Relaxed crystal structures

Y3Ni3Zn (Cmcm), relaxed in r2SCAN:
{"group": "Cmcm", "cell": {"a": 4.166, "b": 9.746, "c": 12.96}, "sites": [["Y", "4c", 0, 0.0109, 0.25], ["Y", "8f", 0, 0.2941, 0.1035], ["Ni", "4c", 0, 0.7144, 0.25], ["Ni", "8f", 0, 0.4179, 0.5897], ["Zn", "4a", 0, 0, 0]]}

Sc4TlS2 (Cmcm), relaxed in r2SCAN:
{"group": "Cmcm", "cell": {"a": 3.699, "b": 12.357, "c": 12.62}, "sites": [["Sc", "4a", 0, 0, 0], ["Sc", "4c", 0, 0.4206, 0.25], ["Sc", "8f", 0, 0.2626, 0.6167], ["Tl", "4c", 0, 0.1052, 0.25], ["S", "8f", 0, 0.3661, 0.0563]]}
